Relaxed crystal structures

Rb2PuCl6 (P63mc), relaxed in r2SCAN+rVV10:
{"group": "P6_3mc", "cell": {"a": 7.292, "c": 11.59}, "sites": [["Rb", "2a", 0, 0, 0], ["Rb", "2b", "1/3", "2/3", 0.2487], ["Pu", "2b", "1/3", "2/3", 0.8659], ["Cl", "6c", 0.1592, 0.8408, 0.748], ["Cl", "6c", 0.5001, 0.4999, 0.9958]]}

RbCu2Cl3 (Cmcm), relaxed in r2SCAN+rVV10:
{"group": "Cmcm", "cell": {"a": 9.351, "b": 11.835, "c": 5.109}, "sites": [["Rb", "4c", 0, 0.7006, 0.25], ["Cu", "8e", 0.1793, 0, 0], ["Cl", "4c", 0, 0.1073, 0.25], ["Cl", "8g", 0.2915, 0.8694, 0.25]]}

Rb2K3PuCl8 (C2/m), relaxed in r2SCAN+rVV10:
{"group": "C2/m", "cell": {"a": 13.219, "b": 9.973, "c": 9.621, "beta": 132.33}, "sites": [["Rb", "4i", 0.3838, 0, 0.6078], ["K", "2a", 0, 0, 0], ["K", "4e", 0.25, 0.25, 0], ["Pu", "2c", 0, 0, 0.5], ["Cl", "4i", 0.2704, 0, 0.8158], ["Cl", "4i", 0.2996, 0, 0.219], ["Cl", "8j", 0.0527, 0.1758, 0.335]]}

RbK4Cl5 (Cmmm), relaxed in r2SCAN+rVV10:
{"group": "Cmmm", "cell": {"a": 6.271, "b": 107.141, "c": 6.261}, "sites": [["K", "2a", 0, 0, 0], ["K", "2c", 0.5, 0, 0.5], ["Cl", "2b", 0.5, 0, 0], ["Cl", "2d", 0, 0, 0.5], ["Cl", "4i", 0, 0.0291, 0], ["K", "4j", 0, 0.0291, 0.5], ["K", "4i", 0, 0.4709, 0], ["Cl", "4j", 0, 0.471, 0.5], ["K", "4i", 0, 0.0582, 0], ["Cl", "4j", 0, 0.0581, 0.5], ["Cl", "4i", 0, 0.4418, 0], ["K", "4j", 0, 0.4419, 0.5], ["Cl", "4i", 0, 0.0874, 0], ["K", "4j", 0, 0.0872, 0.5], ["K", "4i", 0, 0.4127, 0], ["Cl", "4j", 0, 0.413, 0.5], ["K", "4i", 0, 0.1166, 0], ["Cl", "4j", 0, 0.1162, 0.5], ["Cl", "4i", 0, 0.3836, 0], ["K", "4j", 0, 0.3841, 0.5], ["Cl", "4i", 0, 0.146, 0], ["K", "4j", 0, 0.1452, 0.5], ["K", "4i", 0, 0.3544, 0], ["Cl", "4j", 0, 0.3553, 0.5], ["K", "4i", 0, 0.1758, 0], ["Cl", "4j", 0, 0.174, 0.5], ["Cl", "4i", 0, 0.3246, 0], ["Rb", "4j", 0, 0.3257, 0.5], ["Cl", "4i", 0, 0.205, 0], ["Rb", "4i", 0, 0.2943, 0], ["Rb", "4i", 0, 0.2349, 0], ["Cl", "4i", 0, 0.2647, 0]]}

Rb9K28Cl37 (P-4m2), relaxed in r2SCAN+rVV10:
{"group": "P-4m2", "cell": {"a": 8.902, "c": 32.687}, "sites": [["Rb", "1a", 0, 0, 0], ["Cl", "1b", 0.5, 0.5, 0], ["Cl", "4j", 0.251, 0, 0.0671], ["Rb", "4k", 0.2384, 0.5, 0.9353], ["K", "4j", 0.2411, 0, 0.1622], ["Rb", "4k", 0.2428, 0.5, 0.1669], ["Cl", "4j", 0.2445, 0, 0.831], ["Cl", "4k", 0.247, 0.5, 0.8371], ["Cl", "4j", 0.2518, 0, 0.2605], ["Cl", "4k", 0.2514, 0.5, 0.2636], ["K", "4j", 0.247, 0, 0.7371], ["K", "4k", 0.2476, 0.5, 0.7391], ["K", "4j", 0.2505, 0, 0.3566], ["K", "4k", 0.2503, 0.5, 0.3579], ["Cl", "4j", 0.2494, 0, 0.6423], ["Cl", "4k", 0.2496, 0.5, 0.6433], ["Cl", "4j", 0.2501, 0, 0.4521], ["Cl", "4k", 0.2501, 0.5, 0.4528], ["K", "4j", 0.2498, 0, 0.5473], ["K", "4k", 0.2498, 0.5, 0.5479]]}

Rb9K28Cl37 (P-4m2), relaxed in r2SCAN:
{"group": "P-4m2", "cell": {"a": 8.987, "c": 32.986}, "sites": [["Rb", "1a", 0, 0, 0], ["Cl", "1b", 0.5, 0.5, 0], ["Cl", "4j", 0.2524, 0, 0.0664], ["Rb", "4k", 0.2376, 0.5, 0.9358], ["K", "4j", 0.2404, 0, 0.1616], ["Rb", "4k", 0.2425, 0.5, 0.1676], ["Cl", "4j", 0.2449, 0, 0.8306], ["Cl", "4k", 0.248, 0.5, 0.8377], ["Cl", "4j", 0.252, 0, 0.2605], ["Cl", "4k", 0.2516, 0.5, 0.2638], ["K", "4j", 0.2466, 0, 0.737], ["K", "4k", 0.2473, 0.5, 0.7391], ["K", "4j", 0.2506, 0, 0.3566], ["K", "4k", 0.2504, 0.5, 0.358], ["Cl", "4j", 0.2493, 0, 0.6423], ["Cl", "4k", 0.2495, 0.5, 0.6433], ["Cl", "4j", 0.2501, 0, 0.4521], ["Cl", "4k", 0.2501, 0.5, 0.4527], ["K", "4j", 0.2497, 0, 0.5473], ["K", "4k", 0.2497, 0.5, 0.5479]]}

RbTl4Cl5 (Pmn21), relaxed in r2SCAN+rVV10:
{"group": "Pmn2_1", "cell": {"a": 5.339, "b": 62.837, "c": 7.573}, "sites": [["Rb", "2a", 0, 0.0197, 0.0072], ["Cl", "2a", 0, 0.9807, 0.7392], ["Rb", "2a", 0, 0.9417, 0.0069], ["Cl", "2a", 0, 0.0586, 0.7385], ["Rb", "2a", 0, 0.0976, 0.0061], ["Cl", "2a", 0, 0.9031, 0.7349], ["Rb", "2a", 0, 0.8639, 0], ["Cl", "2a", 0, 0.1353, 0.725], ["Tl", "2a", 0, 0.1751, 0.9487], ["Tl", "2a", 0, 0.1822, 0.4618], ["Cl", "2a", 0, 0.8192, 0.2196], ["Cl", "2a", 0, 0.8237, 0.723], ["Tl", "2a", 0, 0.7769, 0.9824], ["Tl", "2a", 0, 0.7807, 0.4863], ["Cl", "2a", 0, 0.2215, 0.2264], ["Cl", "2a", 0, 0.221, 0.7245], ["Tl", "2a", 0, 0.2636, 0.9721], ["Tl", "2a", 0, 0.2652, 0.4719], ["Cl", "2a", 0, 0.7358, 0.2259], ["Cl", "2a", 0, 0.7351, 0.7253], ["Tl", "2a", 0, 0.6924, 0.977], ["Tl", "2a", 0, 0.6931, 0.4767], ["Cl", "2a", 0, 0.3072, 0.2255], ["Cl", "2a", 0, 0.3071, 0.7257], ["Tl", "2a", 0, 0.3499, 0.9753], ["Tl", "2a", 0, 0.3502, 0.4754], ["Cl", "2a", 0, 0.6498, 0.2258], ["Cl", "2a", 0, 0.6499, 0.7259], ["Tl", "2a", 0, 0.607, 0.9762], ["Tl", "2a", 0, 0.6071, 0.4762], ["Cl", "2a", 0, 0.3929, 0.2259], ["Cl", "2a", 0, 0.3929, 0.7259], ["Tl", "2a", 0, 0.4357, 0.976], ["Tl", "2a", 0, 0.4358, 0.476], ["Cl", "2a", 0, 0.5642, 0.226], ["Cl", "2a", 0, 0.5642, 0.726], ["Tl", "2a", 0, 0.5214, 0.9761], ["Tl", "2a", 0, 0.5214, 0.4761], ["Cl", "2a", 0, 0.4786, 0.226], ["Cl", "2a", 0, 0.4786, 0.726]]}

RbTl4Cl5 (P21), no spin, relaxed in r2SCAN+rVV10:
{"group": "P2_1", "cell": {"a": 5.383, "b": 7.493, "c": 61.946, "beta": 88.7}, "sites": [["Rb", "2a", 0.0002, -0.0023, 0.0245], ["Cl", "2a", -0.0119, 0.438, 0.0262], ["Rb", "2a", 0.4805, 0.4974, 0.0526], ["Cl", "2a", 0.4936, 0.9368, 0.0505], ["Rb", "2a", 0.5834, 0, 0.1001], ["Cl", "2a", 0.488, 0.4278, 0.1035], ["Rb", "2a", -0.0268, 0.4863, 0.1296], ["Cl", "2a", 0.0827, 0.9156, 0.1239], ["Tl", "2a", 0.3667, 0.4599, 0.1782], ["Tl", "2a", 0.2637, 0.9597, 0.1678], ["Cl", "2a", 0.8375, 0.2208, 0.1724], ["Cl", "2a", 0.8334, 0.7063, 0.1749], ["Tl", "2a", 0.8387, 0.4675, 0.2192], ["Tl", "2a", 0.8019, 0.9689, 0.2144], ["Cl", "2a", 0.3228, 0.2168, 0.2167], ["Cl", "2a", 0.323, 0.7118, 0.2171], ["Tl", "2a", 0.3192, 0.4624, 0.2617], ["Tl", "2a", 0.3046, 0.9626, 0.2598], ["Cl", "2a", 0.812, 0.2136, 0.2611], ["Cl", "2a", 0.812, 0.715, 0.2609], ["Tl", "2a", 0.8039, 0.465, 0.3047], ["Tl", "2a", 0.7979, 0.965, 0.3039], ["Cl", "2a", 0.3008, 0.2137, 0.3043], ["Cl", "2a", 0.3009, 0.7144, 0.3041], ["Tl", "2a", 0.2908, 0.4633, 0.3479], ["Tl", "2a", 0.2884, 0.9632, 0.3476], ["Cl", "2a", 0.7895, 0.214, 0.3479], ["Cl", "2a", 0.7895, 0.7139, 0.3479], ["Tl", "2a", 0.7787, 0.4642, 0.3914], ["Tl", "2a", 0.7778, 0.9642, 0.3912], ["Cl", "2a", 0.2782, 0.2139, 0.3912], ["Cl", "2a", 0.2782, 0.7138, 0.3913], ["Tl", "2a", 0.2671, 0.4636, 0.4348], ["Tl", "2a", 0.2668, 0.9636, 0.4347], ["Cl", "2a", 0.7669, 0.2138, 0.4348], ["Cl", "2a", 0.7669, 0.7138, 0.4348], ["Tl", "2a", 0.7557, 0.4638, 0.4783], ["Tl", "2a", 0.7556, 0.9638, 0.4783], ["Cl", "2a", 0.2556, 0.2138, 0.4782], ["Cl", "2a", 0.2556, 0.7138, 0.4782]]}

RbTl4Cl5 (P21), relaxed in r2SCAN+rVV10:
{"group": "P2_1", "cell": {"a": 5.383, "b": 7.494, "c": 61.941, "beta": 88.71}, "sites": [["Rb", "2a", 0.0013, -0.0026, 0.0245], ["Cl", "2a", -0.0109, 0.4374, 0.0263], ["Rb", "2a", 0.4816, 0.4977, 0.0526], ["Cl", "2a", 0.4949, 0.9368, 0.0505], ["Rb", "2a", 0.5833, 0.0006, 0.1001], ["Cl", "2a", 0.4873, 0.4283, 0.1035], ["Rb", "2a", -0.0274, 0.4872, 0.1296], ["Cl", "2a", 0.0827, 0.9164, 0.1239], ["Tl", "2a", 0.3659, 0.4612, 0.1782], ["Tl", "2a", 0.2627, 0.961, 0.1678], ["Cl", "2a", 0.8362, 0.222, 0.1724], ["Cl", "2a", 0.832, 0.7076, 0.1749], ["Tl", "2a", 0.8378, 0.4684, 0.2192], ["Tl", "2a", 0.8008, 0.9697, 0.2144], ["Cl", "2a", 0.3219, 0.2183, 0.2167], ["Cl", "2a", 0.3219, 0.7132, 0.217], ["Tl", "2a", 0.3182, 0.465, 0.2617], ["Tl", "2a", 0.3036, 0.9651, 0.2598], ["Cl", "2a", 0.8111, 0.2152, 0.2611], ["Cl", "2a", 0.811, 0.7166, 0.2608], ["Tl", "2a", 0.8029, 0.4659, 0.3047], ["Tl", "2a", 0.797, 0.9659, 0.3039], ["Cl", "2a", 0.2999, 0.2154, 0.3043], ["Cl", "2a", 0.2999, 0.716, 0.3041], ["Tl", "2a", 0.29, 0.4657, 0.3479], ["Tl", "2a", 0.2876, 0.9656, 0.3476], ["Cl", "2a", 0.7887, 0.2157, 0.3478], ["Cl", "2a", 0.7887, 0.7155, 0.3479], ["Tl", "2a", 0.7781, 0.4656, 0.3914], ["Tl", "2a", 0.7772, 0.9656, 0.3912], ["Cl", "2a", 0.2776, 0.2155, 0.3912], ["Cl", "2a", 0.2776, 0.7155, 0.3913], ["Tl", "2a", 0.2667, 0.4655, 0.4348], ["Tl", "2a", 0.2664, 0.9655, 0.4347], ["Cl", "2a", 0.7665, 0.2155, 0.4348], ["Cl", "2a", 0.7665, 0.7155, 0.4348], ["Tl", "2a", 0.7556, 0.4655, 0.4783], ["Tl", "2a", 0.7554, 0.9655, 0.4782], ["Cl", "2a", 0.2555, 0.2154, 0.4783], ["Cl", "2a", 0.2555, 0.7155, 0.4782]]}

RbTl4Cl5 (P21), relaxed in r2SCAN:
{"group": "P2_1", "cell": {"a": 5.437, "b": 7.617, "c": 62.698, "beta": 88.75}, "sites": [["Rb", "2a", 0.0055, -0.0025, 0.0241], ["Cl", "2a", -0.0074, 0.4288, 0.0262], ["Rb", "2a", 0.4854, 0.4974, 0.052], ["Cl", "2a", 0.4999, 0.9279, 0.0494], ["Rb", "2a", 0.5563, 0.0005, 0.0989], ["Cl", "2a", 0.4736, 0.4228, 0.1027], ["Rb", "2a", -0.0414, 0.4868, 0.129], ["Cl", "2a", 0.0556, 0.9115, 0.1223], ["Tl", "2a", 0.3609, 0.4595, 0.1793], ["Tl", "2a", 0.2372, 0.9587, 0.1656], ["Cl", "2a", 0.8375, 0.2224, 0.1722], ["Cl", "2a", 0.8343, 0.7038, 0.1749], ["Tl", "2a", 0.8378, 0.4725, 0.2204], ["Tl", "2a", 0.7919, 0.9728, 0.2134], ["Cl", "2a", 0.3205, 0.218, 0.2171], ["Cl", "2a", 0.3225, 0.7115, 0.2175], ["Tl", "2a", 0.3203, 0.4599, 0.2628], ["Tl", "2a", 0.2984, 0.9605, 0.2594], ["Cl", "2a", 0.8108, 0.2147, 0.2614], ["Cl", "2a", 0.8107, 0.7153, 0.2612], ["Tl", "2a", 0.8051, 0.4681, 0.3055], ["Tl", "2a", 0.7938, 0.9681, 0.3037], ["Cl", "2a", 0.2996, 0.2148, 0.3047], ["Cl", "2a", 0.2999, 0.715, 0.3044], ["Tl", "2a", 0.2917, 0.4629, 0.3486], ["Tl", "2a", 0.2857, 0.9628, 0.3475], ["Cl", "2a", 0.7888, 0.2149, 0.3481], ["Cl", "2a", 0.7888, 0.7146, 0.3481], ["Tl", "2a", 0.7794, 0.4659, 0.3918], ["Tl", "2a", 0.7761, 0.9659, 0.3912], ["Cl", "2a", 0.2778, 0.2147, 0.3914], ["Cl", "2a", 0.2778, 0.7146, 0.3915], ["Tl", "2a", 0.2677, 0.4643, 0.4351], ["Tl", "2a", 0.2656, 0.9643, 0.4347], ["Cl", "2a", 0.7667, 0.2147, 0.4349], ["Cl", "2a", 0.7667, 0.7147, 0.4349], ["Tl", "2a", 0.7563, 0.4649, 0.4784], ["Tl", "2a", 0.7548, 0.9649, 0.4782], ["Cl", "2a", 0.2556, 0.2146, 0.4783], ["Cl", "2a", 0.2556, 0.7146, 0.4783]]}

RbTl4Cl5 (P4/m), relaxed in r2SCAN+rVV10:
{"group": "P4/m", "cell": {"a": 8.526, "c": 3.811}, "sites": [["Rb", "1a", 0, 0, 0], ["Tl", "4j", 0.4064, 0.2002, 0], ["Cl", "1d", 0.5, 0.5, 0.5], ["Cl", "4k", 0.101, 0.3024, 0.5]]}

RbTl4Cl5 (R-3m), relaxed in r2SCAN+rVV10:
{"group": "R-3m", "cell": {"a": 5.391, "c": 33.02}, "sites": [["Rb", "3a", 0, 0, 0], ["Tl", "6c", 0, 0, 0.2002], ["Tl", "6c", 0, 0, 0.402], ["Cl", "6c", 0, 0, 0.1009], ["Cl", "6c", 0, 0, 0.2989], ["Cl", "3b", 0, 0, 0.5]]}

RbTl4Cl5 (Cmcm), relaxed in r2SCAN+rVV10:
{"group": "Cmcm", "cell": {"a": 20.342, "b": 11.823, "c": 4.956}, "sites": [["Rb", "4c", 0, 0.3865, 0.25], ["Tl", "8g", 0.2027, 0.3892, 0.25], ["Tl", "8g", 0.4007, 0.3872, 0.25], ["Cl", "4c", 0, 0.1228, 0.25], ["Cl", "8g", 0.1992, 0.1355, 0.25], ["Cl", "8g", 0.3993, 0.1294, 0.25]]}

RbK4Cl5 (Pmmm), relaxed in r2SCAN+rVV10:
{"group": "Pmmm", "cell": {"a": 6.264, "b": 6.288, "c": 25.28}, "sites": [["Rb", "1a", 0, 0, 0], ["Cl", "1b", 0.5, 0, 0], ["Cl", "2q", 0, 0, 0.127], ["K", "2s", 0.5, 0, 0.1241], ["Rb", "2r", 0, 0.5, 0.1311], ["Cl", "2t", 0.5, 0.5, 0.1319], ["K", "2q", 0, 0, 0.2531], ["Cl", "2s", 0.5, 0, 0.2509], ["Cl", "2r", 0, 0.5, 0.2564], ["K", "2t", 0.5, 0.5, 0.2539], ["Cl", "2q", 0, 0, 0.3764], ["K", "2s", 0.5, 0, 0.3757], ["K", "2r", 0, 0.5, 0.3779], ["Cl", "2t", 0.5, 0.5, 0.377], ["K", "1c", 0, 0, 0.5], ["Cl", "1d", 0.5, 0, 0.5], ["Cl", "1g", 0, 0.5, 0.5], ["K", "1h", 0.5, 0.5, 0.5]]}

RbK4Cl5 (Pmmn), relaxed in r2SCAN+rVV10:
{"group": "Pmmn", "origin": 1, "cell": {"a": 6.276, "b": 6.25, "c": 51.533}, "sites": [["Rb", "2a", 0, 0, 0.0118], ["Cl", "2b", 0, 0.5, 0.9901], ["Cl", "2a", 0, 0, 0.0738], ["Rb", "2b", 0, 0.5, 0.9278], ["K", "2a", 0, 0, 0.1345], ["Cl", "2b", 0, 0.5, 0.865], ["Cl", "2b", 0, 0.5, 0.1383], ["Rb", "2a", 0, 0, 0.8625], ["Cl", "2a", 0, 0, 0.1965], ["K", "2b", 0, 0.5, 0.8027], ["K", "2b", 0, 0.5, 0.198], ["Cl", "2a", 0, 0, 0.8008], ["K", "2a", 0, 0, 0.2575], ["Cl", "2b", 0, 0.5, 0.7421], ["Cl", "2b", 0, 0.5, 0.2584], ["K", "2a", 0, 0, 0.7411], ["Cl", "2a", 0, 0, 0.3183], ["K", "2b", 0, 0.5, 0.6815], ["K", "2b", 0, 0.5, 0.3188], ["Cl", "2a", 0, 0, 0.6809], ["K", "2a", 0, 0, 0.3789], ["Cl", "2b", 0, 0.5, 0.621], ["Cl", "2b", 0, 0.5, 0.3792], ["K", "2a", 0, 0, 0.6207], ["Cl", "2a", 0, 0, 0.4394], ["K", "2b", 0, 0.5, 0.5605], ["K", "2b", 0, 0.5, 0.4396], ["Cl", "2a", 0, 0, 0.5603], ["K", "2a", 0, 0, 0.4999], ["Cl", "2b", 0, 0.5, 0.5]]}

RbK4Cl5 (C2/m), relaxed in r2SCAN+rVV10:
{"group": "C2/m", "cell": {"a": 14.773, "b": 4.449, "c": 10.918, "beta": 119.52}, "sites": [["Rb", "2a", 0, 0, 0], ["K", "4i", 0.2016, 0, 0.7966], ["K", "4i", 0.402, 0, 0.6002], ["Cl", "4i", 0.7975, 0, 0.6924], ["Cl", "4i", 0.6056, 0, 0.8954], ["Cl", "2c", 0, 0, 0.5]]}

RbK4Cl5 (P4/m), relaxed in r2SCAN+rVV10:
{"group": "P4/m", "cell": {"a": 8.423, "c": 3.764}, "sites": [["Rb", "1a", 0, 0, 0], ["K", "4j", 0.4001, 0.2015, 0], ["Cl", "1d", 0.5, 0.5, 0.5], ["Cl", "4k", 0.1027, 0.3063, 0.5]]}
